RaPdF6 (R-3m)

This crystal was built from RaPdCl6 (R-3m; itself a constructed crystal) by replacing Cl by F.

The geometry is from r2SCAN (our DFT code, 540 eV cutoff) under symmetry constraints. Single-point runs followed with the hybrid HSE06 (our DFT code). Values from PBEsol (our DFT code) and the machine-learned potential PET-MAD-S 1.6 follow a separate relaxation.

Computing times, on virtual CPUs of a shared AMD EPYC server
Method | k-points | One run
r2SCAN (our DFT code) | 6×6×6 | 34 s on 1 CPU
r2SCAN (VASP) | 6×6×6 | not given
PBEsol (our DFT code) | 6×6×6 | 26 s on 1 CPU
HLE17 (VASP) | 6×6×6 | not given
HSE06 (our DFT code) | 3×3×3 | 34 s on 1 CPU
PET-MAD-S 1.6 | n/a | under 1 s on 1 CPU
One run is the wall time to compute the 8-atom cell from scratch, at fixed geometry with those k-points, plus any analysis of its bands, orbitals and charges, which differs between methods.

Spin-orbit coupling is left out of the properties listed below, though the crystal holds Ra.

{"space_group": "R-3m (No. 166, hexagonal axes)", "abc_angstrom": [7.599, 7.599, 7.336], "angles": [90, 90, 120], "sites": [["F", "18h", 0.2179, 0.4357, 0.0075], ["Pd", "3b", 0, 0, 0.5], ["Ra", "3a", 0, 0, 0]]}

Pd has 6 F at 1.92 Å.

Property | r2SCAN | HSE06 | PBEsol | PET-MAD-S 1.6
Band gap (eV) | 2.58 | 4.36 | 2.05 | n/a
Formation energy (eV/atom) | −2.596 | n/a | −2.359 | −2.734
Volume per atom (Å³) | 15.29 | n/a | 15.08 | 14.87
Bulk modulus (GPa) | n/a | n/a | 50 | 56
Harmonic-mean hole mass (m_e) | 4.95 | n/a | 5.09 | n/a
Shear modulus (GPa) | n/a | n/a | 21 | 20
Debye temperature from elasticity (K) | n/a | n/a | 249 | 244
Highest TO phonon at Γ (cm⁻¹) | n/a | n/a | 570 | 508

In r2SCAN the gap is nearly direct; the valence edge is mainly F p and Pd d; the conduction edge is mainly Pd d and F p.

At 0 K, PBEsol finds it unstable, with imaginary vibration at the zone centre (down to 35i cm⁻¹).